Relaxed structures: amorphous SiO2/HfO2 with an oxide layer of 50% Al and 50% Li

Each slab has the added oxide between SiO2 below and HfO2 above. Learned potentials melted, quenched and relaxed it. DFT then relaxed only its middle, for up to 12 steps.

A slab (Al4Hf24Li4O104Si24), relaxed in r2SCAN:
160
Lattice="10.5 0 0 0 10.5 0 0 0 28" pbc="T T F"
O 5.556 5.339 5.367
O 2.915 6.08 5.394
O 3.831 10.454 5.406
O 4.749 7.971 5.487
O 6.627 9.704 5.51
O 1.243 9.675 5.641
O 7.293 3.114 5.919
Si 4.431 6.442 5.872
O 9.223 9.119 5.909
Si 5.069 9.499 5.946
O 1.045 4.351 6.027
O 0.517 7.113 6.026
Si 2.395 0.167 6.204
O 1.891 1.73 6.259
O 9.864 2.401 6.33
Si 1.555 5.878 6.283
Si 6.113 4.17 6.365
Si 0.204 8.68 6.417
Si 7.862 9.688 6.587
Si 0.844 2.901 6.764
O 4.822 3.277 6.837
Si 8.362 2.306 6.896
O 8.015 0.734 7.075
O 4.457 6.346 7.486
O 5.171 9.845 7.545
O 6.718 4.893 7.704
O 2.683 10.059 7.691
O 7.599 8.615 7.802
O 1.917 5.953 7.864
O 0.293 8.938 8.024
Si 4.509 2.993 8.417
O 8.348 3.036 8.367
O 0.941 3.118 8.377
Si 3.371 5.82 8.549
Si 4.021 10.445 8.527
O 3.85 1.557 8.616
Si 7.117 3.914 8.948
O 3.652 4.265 8.966
O 5.825 3.023 9.363
O 0.634 0.594 9.471
Si 7.8 8.68 9.458
Si 0.3 9.507 9.502
Si 0.667 2.212 9.761
O 3.279 6.71 9.917
O 4.163 9.765 9.94
O 9.323 9.016 9.983
O 7.208 7.324 10.137
O 6.985 9.943 10.073
O 7.636 4.785 10.198
O 1.501 8.745 10.261
O 9.749 2.518 10.424
Li 4.461 4.252 10.727
O 1.802 2.649 10.822
Si 2.446 7.654 10.963
Si 7.037 6.013 11.109
O 5.557 5.499 11.527
Si 4.072 10.047 11.53
Si 7.037 0.027 11.591
O 7.617 1.527 11.588
O 3.057 0.704 11.852
Si 9.117 2.144 11.873
O 3.487 8.567 12.011
O 3.914 3.263 12.15
O 5.497 10.452 12.122
Si 2.644 2.255 12.175
O 1.694 6.947 12.166
O 7.814 6.35 12.524
O 10.02 1.06 12.65
O 7.886 9.604 12.604
O 9.001 3.523 12.664
Hf 5.063 4.536 13.417
Al 2.245 7.952 13.526
O 1.839 2.112 13.566
O 1.601 9.492 13.966
O 6.458 3.506 14.056
O 0.719 5.031 14.131
Si 7.323 6.672 14.062
O 5.764 6.352 14.229
Si 7.864 9.693 14.242
Hf 0.633 0.641 14.266
Hf 9.48 4.3 14.368
Li 6.163 1.703 14.684
O 3.603 4.055 14.693
O 2.879 6.846 14.676
O 7.79 8.098 14.669
O 6.762 0.058 14.918
Al 2.248 5.216 14.87
O 9.329 10.157 14.858
O 8.257 5.776 15.089
O 9.319 2.831 15.599
Li 4.489 7.016 15.699
Li 6.595 3.833 15.87
O 0.574 0.931 16.4
O 5.558 2.211 16.436
O 2.104 4.653 16.506
O 5.027 4.941 16.659
O 10.443 8.388 16.67
Hf 3.741 3.338 16.798
O 4.73 8.768 16.755
O 3.214 1.297 16.917
Hf 9.054 6.906 16.925
Hf 9.312 10.319 16.947
O 9.876 5.032 16.953
Al 9.09 3.195 17.314
Al 3.94 10.232 17.351
O 7.95 8.981 17.503
O 8.296 1.413 17.619
O 7.217 6.651 17.627
O 7.462 3.747 17.793
Hf 6.397 1.83 18.136
Hf 6.117 8.424 18.148
Hf 1.467 1.329 18.193
Hf 1.078 4.912 18.186
Hf 6.041 5.151 18.284
O 2.11 6.664 18.254
Hf 1.151 8.316 18.314
O 2.459 9.898 18.277
O 2.326 3.191 18.391
O 10.292 3.1 18.628
O 5.298 10.464 18.563
O 5.004 3.293 18.727
O 10.049 6.861 18.741
O 10.399 10.289 18.699
O 5.013 6.843 18.812
O 0.957 1.528 20.37
O 6.207 1.528 20.368
O 0.958 5.029 20.372
O 6.208 5.03 20.37
O 0.961 8.523 20.375
O 6.209 8.526 20.37
O 3.681 1.536 20.564
O 8.93 1.527 20.562
O 3.679 5.039 20.566
O 8.931 5.031 20.566
O 3.681 8.534 20.565
O 8.932 8.528 20.565
Hf 4.795 3.287 20.852
Hf 10.046 3.279 20.852
Hf 4.798 6.785 20.854
Hf 10.05 6.78 20.857
Hf 4.796 10.284 20.851
Hf 10.046 10.279 20.852
Hf 2.21 1.534 21.954
Hf 7.458 1.528 21.952
Hf 2.21 5.035 21.958
Hf 7.461 5.029 21.955
Hf 2.213 8.532 21.959
Hf 7.462 8.528 21.955
O 0.914 3.285 22.328
O 6.164 3.283 22.326
O 0.919 6.779 22.333
O 6.169 6.78 22.328
O 0.915 10.284 22.327
O 6.163 10.282 22.326
O 3.357 3.286 22.378
O 8.606 3.277 22.375
O 3.362 6.787 22.385
O 8.611 6.78 22.383
O 3.356 10.286 22.376
O 8.606 10.278 22.377

A slab (Al4Hf24Li4O104Si24), relaxed in r2SCAN:
160
Lattice="10.5 0 0 0 10.5 0 0 0 28" pbc="T T F"
O 7.792 6.409 5.377
O 9.318 0.576 5.49
O 6.5 4.325 5.53
O 5.131 6.697 5.485
O 0.735 9.336 5.514
O 4.4 3.028 5.567
O 9.634 3.344 5.661
O 7.236 1.981 5.815
O 1.735 3.892 5.752
O 2.828 7.731 5.774
O 10.344 5.91 5.868
Si 6.416 5.857 5.951
Si 5.953 2.95 6.132
O 9.013 8.357 6.13
Si 8.843 1.992 6.15
Si 9.833 9.723 6.227
Si 0.259 4.372 6.271
Si 9.035 6.769 6.332
Si 2.049 9.017 6.372
Si 3.193 3.701 6.48
O 2.794 10.474 6.479
Si 3.943 6.858 6.587
O 3.531 5.275 6.961
O 3.059 2.506 7.602
O 6.294 5.914 7.581
O 9.304 1.963 7.72
O 5.747 2.725 7.721
Si 2.815 0.906 7.832
O 4.352 7.884 7.824
O 9.842 10.011 7.827
O 0.318 4.396 7.899
O 8.743 6.346 7.905
O 1.593 8.544 7.854
O 1.346 0.961 8.523
Si 10.226 0.905 8.553
O 3.918 0.04 8.717
Si 7.461 5.685 8.683
O 7.516 4.09 9
Si 4.067 8.91 9.104
Si 6.353 2.951 9.258
Si 0.785 4.924 9.366
O 1.157 6.499 9.365
Si 1.328 8.086 9.405
O 2.119 4.078 9.819
O 10.031 1.464 10.04
O 7.282 1.759 9.999
O 4.402 6.01 10.025
O 7.087 6.56 9.994
O 2.753 8.556 10.02
O 5.08 3.347 10.145
O 5.319 8.544 10.075
Li 1.372 2.34 10.186
O 10.026 4.658 10.322
O 0.076 8.735 10.254
Al 3.753 4.465 10.523
Si 5.557 6.978 10.505
Si 8.611 1.465 10.92
O 8.786 10.429 11.431
Si 9.934 9.257 11.689
Al 9.662 4.145 11.925
Li 7.956 6.864 11.947
O 8.915 2.545 12.058
O 5.84 6.842 12.082
O 3.313 4.544 12.216
O 0.8 9.658 12.52
O 9.045 8.27 12.608
O 0.678 4.201 12.717
O 8.445 5.157 12.733
Si 2.136 4.497 13.276
Si 5.579 6.746 13.679
O 4.428 1.768 14.043
Si 7.699 4.76 14.081
O 6.068 5.175 14.138
O 4.141 7.179 14.111
Si 1.007 9.983 14.11
O 6.846 7.575 14.209
O 7.269 0.359 14.296
O 1.947 0.771 14.278
O 2.361 3.324 14.417
O 2.116 5.646 14.447
O 7.611 3.202 14.547
Hf 8.212 8.975 14.479
O 9.955 10.372 14.518
Si 3.022 1.868 14.778
Al 5.683 0.921 14.93
O 1.746 8.804 15.011
Hf 8.857 1.564 15.087
Al 2.725 7.206 15.158
O 8.214 5.366 15.497
O 4.86 10.043 15.515
O 9.369 7.866 15.563
O 10.368 2.407 15.995
Hf 6.178 4.093 16.247
O 5.78 2.11 16.335
Hf 2.254 4.465 16.34
O 2.955 2.172 16.405
O 4.236 4.786 16.465
O 1.507 6.626 16.523
O 7.153 8.723 16.531
O 8.27 0.853 16.747
Li 9.366 4.057 16.663
O 3.785 7.687 16.711
Hf 8.085 6.989 16.764
Hf 1.929 9.063 17.225
Hf 5.332 9.246 17.23
O 7.673 3.659 17.449
O 0.557 4.253 17.478
O 6.315 5.835 17.451
O 0.654 10.487 17.488
O 3.404 10.166 17.831
Hf 0.46 1.915 17.94
Hf 4.377 6.309 18.131
Hf 4.052 1.573 18.195
Hf 7.327 1.786 18.216
O 5.821 0.337 18.312
O 9.297 6.595 18.254
O 2.677 5.216 18.363
Hf 0.802 6.095 18.386
O 9.253 2.345 18.84
O 2.246 2.387 18.786
O 5.55 2.856 18.795
O 1.89 7.873 18.789
O 5.459 7.886 18.788
Li 7.541 5.133 18.967
O 0.451 1.328 20.419
O 3.948 1.329 20.419
O 7.449 1.33 20.42
O 0.45 6.58 20.411
O 3.951 6.58 20.411
O 7.452 6.58 20.412
O 0.451 3.855 20.609
O 3.947 3.855 20.606
O 7.449 3.856 20.608
O 0.45 9.107 20.608
O 3.955 9.108 20.608
O 7.454 9.109 20.605
Hf 2.199 2.738 20.901
Hf 5.698 2.74 20.898
Hf 9.199 2.74 20.9
Hf 2.203 7.992 20.891
Hf 5.703 7.992 20.892
Hf 9.201 7.991 20.894
Hf 0.451 0.075 22.002
Hf 3.953 0.075 22.002
Hf 7.452 0.076 22.002
Hf 0.452 5.327 21.996
Hf 3.949 5.328 21.994
Hf 7.45 5.328 21.996
O 2.198 1.368 22.377
O 5.696 1.372 22.375
O 9.202 1.37 22.375
O 2.201 4.178 22.426
O 5.698 4.182 22.42
O 9.199 4.18 22.423
O 2.199 6.62 22.364
O 5.701 6.623 22.366
O 9.203 6.621 22.368
O 2.203 9.426 22.421
O 5.705 9.429 22.423
O 9.199 9.427 22.426

A slab (Al4Hf24Li4O104Si24), relaxed in r2SCAN:
160
Lattice="10.5 0 0 0 10.5 0 0 0 28" pbc="T T F"
O 3.676 7.601 5.281
O 3.082 10.198 5.414
O 5.307 5.463 5.496
O 2.122 2.226 5.577
O 2.661 4.949 5.571
O 0.123 4.007 5.772
O 5.762 9.239 5.787
Si 3.829 6.07 5.878
O 0.396 0.261 6.005
O 7.866 4.524 6.029
O 7.292 7.121 6.021
Si 4.127 9.036 5.959
O 8.884 2.026 6.13
Si 1.704 3.715 6.134
O 8.358 9.813 6.084
Si 1.979 0.696 6.153
Si 6.698 5.622 6.377
Si 9.169 3.607 6.454
Si 7.172 8.71 6.453
Si 9.377 0.523 6.583
O 3.804 6.419 7.46
O 4.008 9.13 7.576
O 2.336 0.606 7.748
O 1.901 3.538 7.736
O 6.119 5.39 7.928
O 9.402 3.874 8.04
O 7.287 8.563 8.087
O 9.405 0.626 8.21
O 8.967 6.445 8.323
Si 3.455 10.267 8.572
Si 4.685 5.792 8.652
Si 9.754 5.168 8.944
O 0.86 5.498 8.997
Si 8.414 7.812 8.998
O 9.813 8.688 9.008
O 4.608 0.813 9.094
Si 2.054 4.295 9.134
O 3.611 4.726 9.276
Li 0.837 7.503 9.416
Si 9.543 10.245 9.549
O 4.996 6.759 9.9
O 2.714 9.671 9.881
O 0.355 0.085 10.375
O 1.743 3.312 10.366
O 9.395 5.026 10.519
O 7.775 7.743 10.468
O 8.266 10.296 10.468
Si 5.229 1.16 10.575
O 6.574 2.021 10.941
O 4.117 2.242 11.071
Si 1.744 10.249 11.082
O 0.682 6.847 11.217
O 5.481 10.188 11.216
Si 4.757 6.426 11.481
Si 2.603 2.569 11.555
Hf 7.115 9.259 11.75
Si 10.099 5.697 11.846
O 3.203 6.741 11.833
O 2.019 1.106 11.878
O 5.206 4.948 11.877
O 1.81 9.045 12.133
Si 1.822 7.441 12.247
O 5.643 7.524 12.325
Si 7.099 2.106 12.513
O 9.069 6.567 12.745
O 2.827 3.492 12.828
O 0.35 4.684 12.823
O 7.656 0.597 12.895
O 8.034 3.314 12.907
Al 4.529 3.803 13.036
Li 7.664 5.202 13.042
O 5.617 2.358 13.395
O 1.296 7.124 13.722
Li 9.758 3.165 13.785
O 6.906 8.816 13.901
Si 5.804 7.625 14.007
O 9.624 9.079 13.991
O 4.368 0.069 14.097
Al 9.959 7.396 14.101
O 6.611 6.21 14.444
O 4.491 4.7 14.496
Si 5.116 1.273 14.731
Li 3.257 9.313 14.721
Hf 1.174 5.165 14.806
O 4.421 7.715 14.78
Hf 8.308 10.29 14.803
O 0.589 3.364 15.198
O 10.087 6.154 15.314
O 6.61 0.994 15.376
Si 5.723 5.147 15.375
O 9.116 1.431 15.574
O 4.308 2.18 15.774
O 6.445 3.976 16.219
O 2.386 5.832 16.354
O 2.48 8.859 16.512
O 5.286 6.022 16.648
O 8.435 9.152 16.601
O 9.055 3.808 16.842
Hf 7.527 2.325 16.858
Hf 3.79 7.406 16.946
Hf 0.132 2.454 16.964
O 5.653 8.601 17.037
O 2.102 3.109 17.299
O 0.617 0.51 17.419
Al 3.67 2.321 17.369
Al 7.278 8.029 17.439
O 6.217 1.287 17.939
O 7.544 6.389 18.021
O 3.588 0.715 18.093
O 8.912 1.488 18.11
Hf 2.045 9.828 18.175
Hf 2.02 4.966 18.259
O 0.368 6.043 18.266
Hf 9.285 10.095 18.303
Hf 5.667 4.929 18.365
Hf 9.163 5.072 18.358
Hf 5.378 10.136 18.389
O 4.253 3.497 18.596
O 3.761 6.089 18.57
O 0.232 3.564 18.82
O 7.29 3.759 18.794
O 3.773 8.732 18.797
O 0.331 8.902 18.851
O 7.389 9.107 18.858
O 5.596 10.055 20.448
O 9.087 10.054 20.45
O 2.098 4.803 20.458
O 5.601 4.806 20.46
O 9.09 4.804 20.461
O 2.096 10.052 20.453
O 2.101 2.275 20.647
O 9.096 2.278 20.649
O 2.1 7.524 20.649
O 9.098 7.524 20.649
O 5.598 2.277 20.652
O 5.602 7.524 20.652
Hf 0.349 3.391 20.939
Hf 3.849 3.391 20.94
Hf 7.347 3.394 20.943
Hf 0.348 8.639 20.935
Hf 3.852 8.638 20.933
Hf 7.349 8.64 20.933
Hf 2.099 0.802 22.037
Hf 5.597 0.8 22.036
Hf 9.095 0.803 22.035
Hf 2.1 6.054 22.041
Hf 5.601 6.053 22.046
Hf 9.098 6.055 22.045
O 0.35 4.757 22.413
O 3.849 4.757 22.415
O 7.346 4.757 22.423
O 0.341 10.007 22.406
O 3.851 10.004 22.406
O 7.344 10.007 22.407
O 0.35 1.947 22.459
O 3.846 1.947 22.466
O 7.347 1.949 22.466
O 0.349 7.2 22.464
O 3.85 7.199 22.464
O 7.352 7.202 22.468

A slab (Al4Hf24Li4O104Si24), relaxed in r2SCAN:
160
Lattice="10.5 0 0 0 10.5 0 0 0 28" pbc="T T F"
O 2.317 4.683 5.24
O 4.77 3.497 5.434
O 10.159 4.002 5.403
O 4.715 6.122 5.511
O 7.372 3.883 5.793
Si 3.841 4.795 5.833
O 1.594 2.268 6.014
Si 1.159 3.825 6.029
O 6.919 7.622 6.045
O 6.469 1.469 6.266
Si 6.066 3.047 6.317
O 2.811 0.039 6.386
Si 8.874 3.632 6.354
O 8.157 9.908 6.387
Si 5.41 7.195 6.521
O 8.982 2.022 6.648
O 4.389 8.449 6.589
O 9.612 7.793 6.801
Si 7.846 0.887 6.943
Si 8.081 8.376 6.928
Si 2.26 1.358 7.163
Si 3.17 9.232 7.28
O 3.602 4.779 7.432
O 1.856 8.238 7.446
O 1.033 4.197 7.616
O 8.996 4.578 7.677
O 5.712 3.369 7.889
Si 0.318 7.854 7.922
O 3.384 2.216 7.975
O 5.585 6.609 8.036
O 1.217 0.791 8.266
Si 4.162 3.597 8.374
O 7.768 0.681 8.529
Si 10.361 4.846 8.53
O 7.567 8.204 8.488
O 0.245 6.421 8.695
O 3.718 9.927 8.656
O 10.392 9.069 8.898
Si 6.755 6.926 9.16
Si 0.243 0.124 9.357
O 9.829 1.465 9.745
O 7.728 5.716 9.669
Si 6.981 0.99 9.92
O 0.161 4.092 9.897
O 5.576 0.245 10.029
O 4.307 3.821 9.974
O 6.631 2.538 10.101
Si 4.061 10.283 10.203
O 5.985 7.448 10.463
Si 10.085 2.801 10.68
O 0.887 10.255 10.798
O 3.122 0.919 10.945
Si 5.567 3.406 10.955
O 7.813 0.456 11.211
Si 7.959 5.018 11.213
O 4.098 9.042 11.247
O 8.744 3.504 11.265
O 6.371 4.684 11.55
Si 1.663 0.872 11.693
O 0.809 2.278 11.665
Si 5.312 8.081 11.757
Li 9.718 7.412 12.068
O 8.66 6.038 12.15
O 5.12 2.649 12.306
O 6.521 8.984 12.496
Si 7.773 10.057 12.531
O 4.723 7.07 12.828
O 9.228 9.454 12.755
O 0.76 7.779 13.078
O 1.59 0.241 13.191
Al 0.362 9.452 13.42
O 7.314 0.362 13.918
O 7.593 3.683 13.978
Hf 5.612 3.365 14.088
Al 4.086 6.555 14.344
Li 6.013 9.379 14.273
Li 3.264 0.882 14.434
O 2.526 5.569 14.475
O 3.674 2.791 14.575
Hf 0.995 6.998 14.841
Al 2.372 3.866 14.937
O 5.183 5.164 14.931
O 2.882 8.031 14.894
O 0.741 3.112 14.961
O 10.064 5.696 15.063
O 4.565 10.124 15.09
Hf 9.098 3.973 15.173
O 0.156 9.152 15.176
Si 7.628 1.088 15.344
O 9.027 1.842 15.429
O 5.11 7.547 15.597
O 6.319 2.076 15.689
Si 4.028 8.794 15.739
O 7.492 0.022 16.584
O 7.596 4.542 16.592
O 1.977 0.513 16.671
Hf 0.807 2.314 16.824
O 2.324 3.802 16.751
Hf 5.927 5.832 16.779
O 7.212 7.359 16.869
O 1.273 7.555 16.96
Hf 0.553 9.504 17.049
Li 6.263 9.077 17.18
O 9.872 3.529 17.31
Al 5.918 2.316 17.431
O 3.818 8.973 17.381
O 5.131 3.854 17.646
O 10.156 0.821 17.765
O 4.12 6.124 17.813
O 4.832 1.124 18.026
O 9.493 8.993 18.184
Hf 8.34 0.268 18.403
Hf 3.105 0.44 18.371
Hf 3.27 4.209 18.394
Hf 8.448 4.295 18.427
Hf 2.662 7.399 18.362
Hf 8.306 7.411 18.471
O 7.328 2.202 18.608
O 9.525 5.894 18.576
O 2.087 2.249 18.773
O 6.906 5.723 18.903
O 1.806 9.295 18.902
O 1.904 5.64 18.971
O 7.056 9.229 18.954
O 3.006 0.472 20.541
O 8.257 0.465 20.549
O 3.004 3.974 20.545
O 8.255 3.971 20.548
O 2.999 7.481 20.543
O 8.251 7.47 20.547
O 0.48 0.473 20.736
O 5.731 0.472 20.742
O 0.478 3.974 20.737
O 5.731 3.972 20.742
O 0.475 7.474 20.737
O 5.726 7.472 20.739
Hf 1.596 2.223 21.026
Hf 6.846 2.221 21.035
Hf 1.593 5.726 21.028
Hf 6.843 5.724 21.033
Hf 1.595 9.224 21.025
Hf 6.844 9.222 21.032
Hf 4.259 0.471 22.127
Hf 9.514 0.469 22.128
Hf 4.259 3.971 22.129
Hf 9.511 3.971 22.13
Hf 4.256 7.473 22.128
Hf 9.509 7.472 22.129
O 0.16 2.221 22.55
O 2.967 2.224 22.498
O 8.22 2.224 22.504
O 2.964 5.728 22.498
O 8.217 5.724 22.503
O 2.966 9.228 22.499
O 8.217 9.221 22.505
O 5.407 2.221 22.555
O 0.158 5.723 22.552
O 5.404 5.723 22.555
O 0.159 9.222 22.552
O 5.407 9.22 22.555

A slab (Al4Hf24Li4O104Si24), relaxed in r2SCAN:
160
Lattice="10.5 0 0 0 10.5 0 0 0 28" pbc="T T F"
O 1.498 8.148 5.228
O 9.318 9.075 5.33
O 4.139 8.991 5.358
O 3.448 6.298 5.648
O 6.758 9.815 5.597
Si 2.994 7.885 5.831
Si 0.307 8.926 6.019
O 0.81 10.486 6.122
Si 5.265 9.789 6.284
Si 8.231 9.89 6.256
O 5.073 0.924 6.458
O 8.931 0.849 6.648
O 4.364 3.748 6.689
O 0.397 2.699 6.9
Si 3.603 5.219 6.909
Si 0.012 1.104 7.011
Si 4.455 2.186 7.295
O 2.082 4.79 7.339
O 2.825 8.132 7.439
O 10.45 8.149 7.437
O 2.952 1.601 7.494
O 5.263 8.869 7.661
O 8.076 9.159 7.689
Si 1.056 3.74 8.009
O 4.382 6.175 8.017
O 8.307 6.559 8.108
Si 4.171 7.804 8.297
Si 9.045 8.014 8.267
O 0.596 0.721 8.509
O 5.297 2.321 8.694
Si 2.056 1.378 8.827
O 6.665 4.502 8.809
O 10.365 4.466 8.815
O 1.811 2.935 9.235
Si 7.561 5.775 9.337
Si 5.961 3.354 9.707
O 2.972 0.526 9.813
O 4.383 8.112 9.854
O 9.084 8.242 9.87
O 6.51 6.712 10.138
Si 10.175 4.847 10.414
O 8.615 5.261 10.446
O 6.765 9.33 10.516
O 0.635 6.146 10.643
O 6.882 2.495 10.697
O 4.767 3.992 10.701
Si 5.802 8.046 10.679
Si 8.302 9.055 11.085
Li 3.419 5.402 11.215
O 0.856 8.754 11.309
O 9.287 10.341 11.33
Si 2.92 0.592 11.425
O 0.073 3.819 11.605
O 2.784 7.098 11.619
Si 1.125 7.216 11.734
O 1.349 0.774 11.766
O 3.829 1.826 11.929
O 3.58 9.753 11.981
Si 0.231 10.101 12.023
Si 4.481 3.259 12.156
O 5.243 7.826 12.239
Si 7.204 2.348 12.3
O 8.033 8.173 12.399
Si 3.65 8.215 12.478
O 8.32 3.451 12.629
O 3.537 4.304 12.941
O 7.288 0.954 12.968
O 5.878 3.218 13
Si 9.869 3.514 13.106
O 0.702 7.036 13.268
O 0.205 9.827 13.601
O 10.185 2.063 13.779
O 3.029 8.185 13.921
O 10.08 4.721 14.138
Hf 6.97 7.743 14.12
O 6.665 5.836 14.263
Al 1.256 8.515 14.301
Li 8.279 1.446 14.431
O 2.341 2.521 14.443
Si 3.129 3.914 14.551
Al 6.333 4.192 14.694
Al 0.609 5.838 15.046
O 2.203 5.086 15.097
Li 3.727 9.478 15.123
Hf 0.929 1.207 15.222
O 7.642 3.137 15.251
O 4.651 3.806 15.303
O 5.502 8.581 15.255
O 1.89 9.901 15.33
O 8.34 8.27 15.363
O 0.852 7.521 15.696
O 10.39 2.592 16.523
O 10.291 10.377 16.649
O 2.358 1.592 16.771
Hf 8.675 3.759 16.811
O 10.37 5.209 16.764
O 6.55 4.692 16.948
O 6.876 10.382 16.908
Hf 8.64 9.239 17.102
Hf 5.413 8.887 17.232
Hf 1.389 9 17.179
O 3.501 9.562 17.168
Al 4.999 3.744 17.326
O 3.313 4.327 17.38
Hf 1.526 3.307 17.554
O 7.2 7.847 17.86
O 5.045 2.104 17.983
O 4.829 7.073 17.989
O 10.031 8.109 18.023
O 8.079 2.511 18.151
O 1.875 7.224 18.162
Hf 3.255 0.81 18.466
Hf 6.696 6.05 18.494
Hf 10.46 6.272 18.502
Hf 6.842 1.032 18.571
Hf 3.303 5.941 18.586
O 8.599 5.233 18.746
Li 10.393 0.747 18.786
O 1.632 10.048 18.935
O 5.114 4.764 19.038
O 1.444 4.877 19.024
O 5.152 10.171 19.001
O 8.456 10.253 18.979
O 1.79 2.219 19.071
O 3.311 0.816 20.647
O 10.328 6.072 20.647
O 6.831 0.818 20.652
O 10.326 0.823 20.652
O 3.328 6.068 20.65
O 6.809 6.071 20.652
O 3.32 3.539 20.834
O 6.816 3.545 20.84
O 10.322 3.549 20.85
O 3.324 8.791 20.841
O 6.828 8.795 20.849
O 10.326 8.795 20.839
Hf 1.574 4.662 21.131
Hf 5.066 4.665 21.135
Hf 8.569 4.66 21.133
Hf 1.575 9.913 21.133
Hf 5.074 9.906 21.131
Hf 8.578 9.914 21.139
Hf 3.318 2.075 22.228
Hf 6.819 2.079 22.23
Hf 10.322 2.076 22.236
Hf 3.323 7.325 22.234
Hf 6.822 7.324 22.236
Hf 10.326 7.329 22.23
O 1.57 0.784 22.608
O 5.069 0.784 22.595
O 8.576 0.786 22.61
O 1.576 6.035 22.602
O 5.069 6.033 22.613
O 8.571 6.035 22.599
O 1.576 3.227 22.659
O 5.066 3.225 22.659
O 8.564 3.226 22.658
O 1.573 8.477 22.66
O 5.073 8.475 22.661
O 8.578 8.475 22.662

A slab (Al4Hf24Li4O104Si24), relaxed in r2SCAN:
160
Lattice="10.5 0 0 0 10.5 0 0 0 28" pbc="T T F"
O 9.98 6.447 5.264
O 8.835 9.25 5.285
O 1.002 4.284 5.611
O 8.344 1.584 5.692
Si 9.176 7.733 5.903
O 3.7 4.014 6.028
O 8.813 4.104 6.006
O 4.013 0.08 6.066
O 2.123 1.965 6.131
Si 10.143 5.045 6.105
O 7.734 7.048 6.095
O 5.351 8.254 6.059
Si 8.335 0.041 6.214
O 6.27 3.27 6.276
Si 2.203 3.553 6.436
Si 7.845 2.907 6.527
O 1.362 9.98 6.49
O 5.545 5.747 6.646
O 6.756 10.362 6.553
Si 2.582 0.539 6.718
Si 5.262 9.753 6.682
Si 5.084 4.227 6.844
Si 6.294 7.138 6.776
O 10.095 8.07 7.2
O 9.394 0.018 7.469
Si 0.196 9.522 7.555
O 10.331 5.324 7.707
O 1.98 3.914 8.024
O 7.871 2.614 8.142
O 2.798 0.661 8.318
O 6.611 7.559 8.323
O 4.989 9.603 8.269
O 4.756 4.007 8.414
Si 0.583 4.335 8.754
O 10.26 2.956 8.927
O 0.914 9.46 9.004
Si 5.911 8.655 9.247
Si 8.684 3.021 9.464
Si 2.068 0.033 9.613
O 8.458 4.607 9.806
Si 4.392 3.982 9.992
O 0.473 5.189 10.149
O 7.145 9.191 10.123
O 3.372 5.221 10.194
O 9.143 7.203 10.222
O 4.867 7.85 10.162
O 2.006 7.326 10.426
Li 0.307 8.286 10.403
O 3.635 2.676 10.548
O 3.096 9.628 10.457
Si 9.421 5.624 10.626
O 1.659 1.133 10.709
O 8.174 2.114 10.675
Si 3.434 8.132 10.806
O 5.659 4.242 10.967
Si 8.291 8.444 11.028
Si 2.576 6.035 11.307
O 9.497 9.473 11.29
Si 2.854 1.777 11.679
O 3.592 7.146 12.12
O 9.256 5.429 12.196
Si 7.938 1.801 12.289
O 7.642 7.707 12.294
O 3.9 0.798 12.354
O 1.934 5.163 12.441
O 7.332 0.338 12.603
Si 5.844 4.153 12.597
Li 5.494 7.295 12.842
Al 9.828 10.434 12.76
O 9.454 1.676 12.877
O 2.167 2.665 12.876
O 6.905 2.952 12.869
O 1.022 10.062 12.957
O 6.461 5.521 13.176
Al 8.054 6.23 13.166
O 4.323 4.069 13.263
Si 2.692 4.096 13.432
O 5.573 8.981 13.533
Al 4.441 10.292 13.643
O 9.133 9.333 14.03
Si 1.554 9.405 14.307
O 0.984 7.812 14.432
O 3.139 9.396 14.358
Hf 7.153 9.834 14.452
O 8.793 6.572 14.717
O 2.087 4.594 14.843
O 5.337 0.624 14.935
Al 9.776 8.015 14.916
Li 10.11 3.212 15.107
O 8.026 0.882 15.3
O 1.003 10.241 15.604
Hf 1.388 6.099 15.971
Li 3.704 8.979 16.055
O 7.363 8.426 16.228
O 3.002 7.251 16.387
O 10.175 4.955 16.476
O 3.224 2.563 16.603
O 10.247 7.658 16.607
Hf 4.968 1.39 16.75
O 10.199 2.2 16.743
O 6.709 2.744 16.835
O 6.707 5.578 16.793
Hf 8.476 6.31 16.909
Hf 1.712 0.998 17.008
O 3.497 0.059 17.065
Hf 8.229 1.273 17.152
O 6.354 0.237 17.669
O 2.025 5.226 17.725
Hf 6.911 8.896 18.138
O 8.77 10.059 18.059
Hf 10.157 3.668 18.194
Hf 6.558 4.177 18.21
Hf 3.247 3.665 18.286
Hf 3.42 6.878 18.254
Hf 10.41 8.87 18.333
O 8.527 4.933 18.421
O 4.62 5.168 18.363
O 1.034 10.421 18.414
O 5.136 7.873 18.63
O 1.487 2.624 18.687
O 4.959 2.568 18.693
O 8.502 7.595 18.663
O 8.6 2.488 18.782
O 1.551 7.626 18.79
O 3.274 3.705 20.39
O 6.779 3.71 20.392
O 10.276 3.707 20.386
O 3.289 8.959 20.397
O 6.785 8.961 20.402
O 10.28 8.956 20.399
O 3.28 1.183 20.587
O 6.781 1.187 20.593
O 10.281 1.182 20.581
O 3.28 6.436 20.585
O 6.78 6.437 20.592
O 10.28 6.435 20.585
Hf 1.529 2.301 20.871
Hf 5.029 2.301 20.878
Hf 8.532 2.302 20.875
Hf 1.531 7.552 20.88
Hf 5.032 7.553 20.884
Hf 8.532 7.555 20.885
Hf 3.277 4.966 21.971
Hf 6.779 4.966 21.976
Hf 10.278 4.965 21.969
Hf 3.282 10.217 21.979
Hf 6.782 10.219 21.983
Hf 10.283 10.219 21.977
O 1.527 3.676 22.34
O 5.028 3.676 22.345
O 8.529 3.677 22.343
O 1.534 8.927 22.349
O 1.529 0.869 22.402
O 5.029 0.869 22.407
O 8.535 0.87 22.404
O 1.529 6.115 22.4
O 5.026 6.115 22.407
O 8.531 6.116 22.405
O 5.032 8.929 22.353
O 8.532 8.928 22.357
